Relaxed structures from a DFT study of SiBr3N(CH3)2 adsorbed on Si-terminated NbSi2(10-12)

They can include metastable forms and reference structures, such as a clean host or a free molecule. Learned potentials proposed many of the starting structures, and made any amorphous part.

A slab (Br3C2H6NNb27Si61), relaxed in rev-vdW-DF2 with the first 45 atoms held:
100
Lattice="14.3393 0 0 -4.658 10.7008 0 0 0 27.5" pbc="T T F"
Si 10.837 1.617 6
Si 6.56 2.243 6.037
Si -0.275 5.184 6
Si 9.787 5.81 6.037
Si 2.952 8.751 6
Si -1.325 9.377 6.037
Si 13.782 0.504 6.487
Si 2.67 4.071 6.487
Si 5.897 7.638 6.487
Nb 8.364 0.541 6.881
Si 4.105 1.081 6.863
Nb 11.592 4.108 6.881
Si 7.332 4.648 6.863
Nb 0.479 7.674 6.881
Si 10.559 8.215 6.863
Nb 0.284 2.986 7.313
Nb 3.511 6.553 7.313
Nb 6.738 10.12 7.313
Nb 1.702 0.082 7.744
Nb 4.929 3.648 7.744
Nb 8.156 7.215 7.744
Si 9.119 3.031 7.763
Si -1.993 6.598 7.763
Si 1.234 10.165 7.763
Si 12.238 1.901 8.138
Si 1.126 5.468 8.138
Si 4.353 9.035 8.138
Si 6.803 2.023 8.588
Si 2.526 2.649 8.626
Si 10.03 5.59 8.588
Si 5.753 6.216 8.626
Si -1.082 9.157 8.588
Si 8.981 9.783 8.626
Si 9.748 0.911 9.076
Si -1.364 4.478 9.076
Si 1.863 8.045 9.076
Nb 4.331 0.947 9.47
Si 0.071 1.487 9.451
Nb 7.558 4.514 9.47
Si 3.298 5.054 9.451
Nb 10.785 8.081 9.47
Si 6.525 8.621 9.451
Nb 10.589 3.393 9.901
Nb -0.523 6.96 9.901
Nb 2.704 10.526 9.901
Nb 12.005 0.494 10.309
Si 5.086 3.43 10.319
Nb 0.895 4.063 10.309
Si 8.317 6.997 10.316
Nb 4.124 7.637 10.313
Si -2.802 10.558 10.315
Si 8.224 2.305 10.744
Si 11.45 5.872 10.706
Si 0.335 9.435 10.708
Si 2.728 2.439 11.249
Si 12.839 3.06 11.16
Si 1.727 6.634 11.179
Si 4.947 10.206 11.151
Si 5.955 6.003 11.256
Si 9.185 9.568 11.254
Si 5.73 1.338 11.702
Si 8.943 4.904 11.687
Si -2.181 8.463 11.714
Nb 0.312 1.383 12.043
Nb 3.54 4.951 12.039
Nb 6.77 8.516 12.03
Si 10.47 1.912 12.24
Si -0.645 5.468 12.215
Si 2.588 9.019 12.228
Nb 3.351 0.211 12.391
Nb 6.583 3.783 12.412
Nb 9.814 7.341 12.403
Si 12.272 0.261 12.932
Nb 7.993 0.878 12.928
Si 1.169 3.797 12.942
Nb 11.195 4.465 12.862
Si 4.392 7.373 12.93
Nb 0.077 8.007 12.863
Si 4.209 2.636 13.201
Si 7.442 6.203 13.205
Si -3.693 9.766 13.216
Si 0.978 10.395 13.52
Si 12.884 2.689 13.556
Si 8.918 3.358 13.592
Si 1.696 6.165 13.577
Si -2.197 6.865 13.61
Si 5.062 9.781 13.552
H 6.863 7.973 15.637
H 4.562 7.388 15.737
Br 7.648 0.872 15.926
H 3.313 8.591 16.146
N 5.317 9.315 16.129
H 7.424 9.606 16.065
C 6.699 8.823 16.318
C 4.329 8.246 16.387
Br 11.161 1.635 16.473
Si 9.579 0.154 16.853
H 4.363 7.915 17.44
H 6.865 8.486 17.356
Br 4.553 10.636 19.04

A slab (Br3C2H6NNb27Si61), relaxed in rev-vdW-DF2 with the first 45 atoms held:
100
Lattice="14.3393 0 0 -4.658 10.7008 0 0 0 27.5" pbc="T T F"
Si 10.837 1.617 6
Si 6.56 2.243 6.037
Si -0.275 5.184 6
Si 9.787 5.81 6.037
Si 2.952 8.751 6
Si -1.325 9.377 6.037
Si 13.782 0.504 6.487
Si 2.67 4.071 6.487
Si 5.897 7.638 6.487
Nb 8.364 0.541 6.881
Si 4.105 1.081 6.863
Nb 11.592 4.108 6.881
Si 7.332 4.648 6.863
Nb 0.479 7.674 6.881
Si 10.559 8.215 6.863
Nb 0.284 2.986 7.313
Nb 3.511 6.553 7.313
Nb 6.738 10.12 7.313
Nb 1.702 0.082 7.744
Nb 4.929 3.648 7.744
Nb 8.156 7.215 7.744
Si 9.119 3.031 7.763
Si -1.993 6.598 7.763
Si 1.234 10.165 7.763
Si 12.238 1.901 8.138
Si 1.126 5.468 8.138
Si 4.353 9.035 8.138
Si 6.803 2.023 8.588
Si 2.526 2.649 8.626
Si 10.03 5.59 8.588
Si 5.753 6.216 8.626
Si -1.082 9.157 8.588
Si 8.981 9.783 8.626
Si 9.748 0.911 9.076
Si -1.364 4.478 9.076
Si 1.863 8.045 9.076
Nb 4.331 0.947 9.47
Si 0.071 1.487 9.451
Nb 7.558 4.514 9.47
Si 3.298 5.054 9.451
Nb 10.785 8.081 9.47
Si 6.525 8.621 9.451
Nb 10.589 3.393 9.901
Nb -0.523 6.96 9.901
Nb 2.704 10.526 9.901
Nb 12.005 0.493 10.308
Si 5.084 3.428 10.322
Nb 0.894 4.061 10.31
Si 8.315 7 10.316
Nb 4.123 7.637 10.318
Si -2.8 10.559 10.318
Si 8.221 2.3 10.745
Si 11.45 5.873 10.707
Si 0.336 9.439 10.709
Si 12.836 3.067 11.177
Si 1.726 6.636 11.18
Si 9.189 9.569 11.25
Si 4.947 10.21 11.159
Si 2.73 2.436 11.251
Si 5.953 6.006 11.258
Si 5.736 1.334 11.707
Si 8.949 4.912 11.674
Si -2.179 8.465 11.714
Nb 0.312 1.384 12.041
Nb 3.54 4.95 12.04
Nb 6.774 8.518 12.028
Si 10.462 1.912 12.242
Si -0.648 5.467 12.21
Si 2.575 9.019 12.215
Nb 3.36 0.209 12.399
Nb 6.582 3.788 12.414
Nb 9.814 7.345 12.403
Si 12.268 0.251 12.922
Nb 7.999 0.876 12.932
Si 1.164 3.779 12.946
Nb 11.197 4.463 12.867
Si 4.378 7.367 12.949
Nb 0.078 8.01 12.859
Si 4.213 2.636 13.201
Si 7.445 6.208 13.198
Si -3.691 9.77 13.214
Si 12.838 2.638 13.576
Si 8.913 3.387 13.575
Si 1.665 6.134 13.57
Si -2.195 6.863 13.607
Si 5.031 9.738 13.556
Si 1.001 10.41 13.55
H 6.879 7.951 15.696
H 7.529 10.217 15.742
Br 8.094 1.275 15.934
H 11.023 0.818 16.101
H 5.226 7.443 16.126
N 5.577 9.541 16.145
C 6.029 8.152 16.366
Br 2.516 8.477 16.382
C 6.676 10.502 16.377
Si 4.043 9.996 16.839
H 6.354 7.998 17.411
H 6.999 10.492 17.433
Br 4.22 10.319 19.036

A slab (Br3C2H6NNb27Si61), relaxed in rev-vdW-DF2 with the first 45 atoms held:
100
Lattice="14.3393 0 0 -4.658 10.7008 0 0 0 27.5" pbc="T T F"
Si 10.837 1.617 6
Si 6.56 2.243 6.037
Si -0.275 5.184 6
Si 9.787 5.81 6.037
Si 2.952 8.751 6
Si -1.325 9.377 6.037
Si 13.782 0.504 6.487
Si 2.67 4.071 6.487
Si 5.897 7.638 6.487
Nb 8.364 0.541 6.881
Si 4.105 1.081 6.863
Nb 11.592 4.108 6.881
Si 7.332 4.648 6.863
Nb 0.479 7.674 6.881
Si 10.559 8.215 6.863
Nb 0.284 2.986 7.313
Nb 3.511 6.553 7.313
Nb 6.738 10.12 7.313
Nb 1.702 0.082 7.744
Nb 4.929 3.648 7.744
Nb 8.156 7.215 7.744
Si 9.119 3.031 7.763
Si -1.993 6.598 7.763
Si 1.234 10.165 7.763
Si 12.238 1.901 8.138
Si 1.126 5.468 8.138
Si 4.353 9.035 8.138
Si 6.803 2.023 8.588
Si 2.526 2.649 8.626
Si 10.03 5.59 8.588
Si 5.753 6.216 8.626
Si -1.082 9.157 8.588
Si 8.981 9.783 8.626
Si 9.748 0.911 9.076
Si -1.364 4.478 9.076
Si 1.863 8.045 9.076
Nb 4.331 0.947 9.47
Si 0.071 1.487 9.451
Nb 7.558 4.514 9.47
Si 3.298 5.054 9.451
Nb 10.785 8.081 9.47
Si 6.525 8.621 9.451
Nb 10.589 3.393 9.901
Nb -0.523 6.96 9.901
Nb 2.704 10.526 9.901
Nb 12.006 0.491 10.305
Si 5.085 3.426 10.324
Nb 0.894 4.061 10.309
Si 8.314 6.989 10.322
Nb 4.123 7.631 10.31
Si -2.799 10.56 10.323
Si 8.218 2.302 10.711
Si 11.449 5.87 10.712
Si 0.337 9.437 10.712
Si 12.835 3.069 11.18
Si 1.723 6.637 11.177
Si 4.948 10.196 11.177
Si 2.724 2.432 11.261
Si 5.947 6.001 11.267
Si 9.181 9.564 11.256
Si 5.712 1.327 11.71
Si 8.937 4.887 11.71
Si -2.179 8.462 11.713
Nb 0.308 1.383 12.04
Nb 3.536 4.955 12.036
Nb 6.765 8.518 12.031
Si 10.456 1.909 12.21
Si -0.65 5.47 12.218
Si 2.567 9.034 12.212
Nb 3.359 0.205 12.411
Nb 6.585 3.769 12.41
Nb 9.813 7.336 12.408
Si 12.245 0.251 12.925
Nb 7.98 0.883 12.855
Si 1.153 3.804 12.944
Nb 11.192 4.455 12.869
Si 4.365 7.402 12.943
Nb 0.08 8.023 12.865
Si 4.209 2.643 13.207
Si 7.445 6.206 13.201
Si -3.687 9.772 13.21
Si 12.831 2.626 13.579
Si 8.918 3.29 13.614
Si 1.72 6.19 13.574
Si -2.192 6.865 13.609
Si 5.006 9.782 13.614
Si 1.041 10.437 13.608
H 7.732 10.221 15.628
H 10.557 1.016 15.864
H 7.545 8.473 15.893
N 5.8 9.643 16.231
Br 5.543 6.407 16.348
C 7.265 9.462 16.275
H 8.998 0.461 16.518
C 10.086 0.327 16.584
Br 2.725 8.671 16.561
Si 4.867 8.401 17.033
H 7.657 9.589 17.3
H 10.427 0.587 17.601
Br 5.151 8.534 19.241

A slab (Br3C2H6NNb27Si61), relaxed in rev-vdW-DF2 with the first 45 atoms held:
100
Lattice="14.3393 0 0 -4.658 10.7008 0 0 0 27.5" pbc="T T F"
Si 10.837 1.617 6
Si 6.56 2.243 6.037
Si -0.275 5.184 6
Si 9.787 5.81 6.037
Si 2.952 8.751 6
Si -1.325 9.377 6.037
Si 13.782 0.504 6.487
Si 2.67 4.071 6.487
Si 5.897 7.638 6.487
Nb 8.364 0.541 6.881
Si 4.105 1.081 6.863
Nb 11.592 4.108 6.881
Si 7.332 4.648 6.863
Nb 0.479 7.674 6.881
Si 10.559 8.215 6.863
Nb 0.284 2.986 7.313
Nb 3.511 6.553 7.313
Nb 6.738 10.12 7.313
Nb 1.702 0.082 7.744
Nb 4.929 3.648 7.744
Nb 8.156 7.215 7.744
Si 9.119 3.031 7.763
Si -1.993 6.598 7.763
Si 1.234 10.165 7.763
Si 12.238 1.901 8.138
Si 1.126 5.468 8.138
Si 4.353 9.035 8.138
Si 6.803 2.023 8.588
Si 2.526 2.649 8.626
Si 10.03 5.59 8.588
Si 5.753 6.216 8.626
Si -1.082 9.157 8.588
Si 8.981 9.783 8.626
Si 9.748 0.911 9.076
Si -1.364 4.478 9.076
Si 1.863 8.045 9.076
Nb 4.331 0.947 9.47
Si 0.071 1.487 9.451
Nb 7.558 4.514 9.47
Si 3.298 5.054 9.451
Nb 10.785 8.081 9.47
Si 6.525 8.621 9.451
Nb 10.589 3.393 9.901
Nb -0.523 6.96 9.901
Nb 2.704 10.526 9.901
Nb 12.005 0.494 10.309
Si 5.086 3.43 10.32
Nb 0.895 4.063 10.309
Si 8.317 6.997 10.317
Nb 4.124 7.636 10.313
Si -2.802 10.558 10.316
Si 8.224 2.305 10.743
Si 11.45 5.872 10.707
Si 0.335 9.436 10.708
Si 2.729 2.438 11.249
Si 12.839 3.061 11.162
Si 1.726 6.634 11.179
Si 4.948 10.208 11.154
Si 5.956 6.003 11.255
Si 9.185 9.568 11.254
Si 5.73 1.338 11.703
Si 8.944 4.904 11.686
Si -2.181 8.463 11.714
Nb 0.313 1.384 12.042
Nb 3.54 4.95 12.039
Nb 6.77 8.517 12.031
Si 10.47 1.909 12.24
Si -0.645 5.467 12.214
Si 2.588 9.018 12.226
Nb 3.352 0.211 12.392
Nb 6.584 3.784 12.411
Nb 9.815 7.342 12.404
Si 12.275 0.254 12.933
Nb 7.992 0.879 12.927
Si 1.168 3.793 12.943
Nb 11.196 4.464 12.863
Si 4.391 7.365 12.93
Nb 0.078 8.007 12.863
Si 4.209 2.636 13.201
Si 7.442 6.203 13.204
Si -3.693 9.766 13.216
Si 0.982 10.395 13.524
Si 12.873 2.675 13.557
Si 8.919 3.358 13.59
Si 1.69 6.158 13.576
Si -2.196 6.865 13.609
Si 5.034 9.76 13.551
H 4.365 7.386 15.742
H 6.694 7.839 15.677
Br 7.666 0.927 15.941
H 3.18 8.657 16.132
H 7.342 9.435 16.122
N 5.222 9.264 16.16
C 4.169 8.253 16.392
C 6.569 8.693 16.361
Br 11.211 1.524 16.492
Si 9.558 0.122 16.873
H 4.162 7.916 17.443
H 6.705 8.34 17.399
Br 4.517 10.64 19.06

A slab (Br3C2H6NNb27Si61), relaxed in rev-vdW-DF2 with the first 45 atoms held:
100
Lattice="14.3393 0 0 -4.658 10.7008 0 0 0 27.5" pbc="T T F"
Si 10.837 1.617 6
Si 6.56 2.243 6.037
Si -0.275 5.184 6
Si 9.787 5.81 6.037
Si 2.952 8.751 6
Si -1.325 9.377 6.037
Si 13.782 0.504 6.487
Si 2.67 4.071 6.487
Si 5.897 7.638 6.487
Nb 8.364 0.541 6.881
Si 4.105 1.081 6.863
Nb 11.592 4.108 6.881
Si 7.332 4.648 6.863
Nb 0.479 7.674 6.881
Si 10.559 8.215 6.863
Nb 0.284 2.986 7.313
Nb 3.511 6.553 7.313
Nb 6.738 10.12 7.313
Nb 1.702 0.082 7.744
Nb 4.929 3.648 7.744
Nb 8.156 7.215 7.744
Si 9.119 3.031 7.763
Si -1.993 6.598 7.763
Si 1.234 10.165 7.763
Si 12.238 1.901 8.138
Si 1.126 5.468 8.138
Si 4.353 9.035 8.138
Si 6.803 2.023 8.588
Si 2.526 2.649 8.626
Si 10.03 5.59 8.588
Si 5.753 6.216 8.626
Si -1.082 9.157 8.588
Si 8.981 9.783 8.626
Si 9.748 0.911 9.076
Si -1.364 4.478 9.076
Si 1.863 8.045 9.076
Nb 4.331 0.947 9.47
Si 0.071 1.487 9.451
Nb 7.558 4.514 9.47
Si 3.298 5.054 9.451
Nb 10.785 8.081 9.47
Si 6.525 8.621 9.451
Nb 10.589 3.393 9.901
Nb -0.523 6.96 9.901
Nb 2.704 10.526 9.901
Nb 12.006 0.494 10.309
Si 5.089 3.424 10.327
Nb 0.893 4.061 10.309
Si 8.311 6.989 10.325
Nb 4.12 7.628 10.306
Si -2.801 10.558 10.323
Si 8.219 2.305 10.713
Si 11.448 5.871 10.71
Si 0.335 9.438 10.713
Si 2.721 2.427 11.248
Si 12.836 3.07 11.18
Si 5.949 5.994 11.249
Si 1.723 6.637 11.18
Si 4.949 10.204 11.182
Si 9.182 9.564 11.257
Si 5.705 1.326 11.716
Si 8.935 4.891 11.709
Si -2.178 8.46 11.711
Nb 0.309 1.382 12.036
Nb 3.535 4.95 12.033
Nb 6.761 8.519 12.031
Si 10.463 1.898 12.212
Si -0.648 5.467 12.215
Si 2.577 9.033 12.217
Nb 3.354 0.203 12.411
Nb 6.582 3.772 12.422
Nb 9.812 7.336 12.409
Si 12.267 0.226 12.945
Nb 7.965 0.884 12.866
Si 1.158 3.794 12.945
Nb 11.193 4.453 12.864
Si 4.388 7.347 12.939
Nb 0.082 8.02 12.868
Si 4.181 2.64 13.202
Si 7.417 6.223 13.208
Si -3.685 9.768 13.214
Si 12.814 2.603 13.574
Si 8.928 3.288 13.597
Si 1.708 6.173 13.576
Si -2.189 6.862 13.603
Si 4.91 9.719 13.573
Si 1.034 10.43 13.609
H 8.049 8.6 15.522
H 9.44 6.64 15.681
H 6.398 8.6 16.198
N 7.439 6.756 16.321
C 7.418 8.222 16.346
Br 6.196 3.766 16.378
H 8.816 5.14 16.406
C 8.802 6.235 16.485
Br 4.207 6.793 16.567
Si 6.165 5.877 17.071
H 7.814 8.619 17.299
H 9.237 6.533 17.457
Br 6.363 5.861 19.297
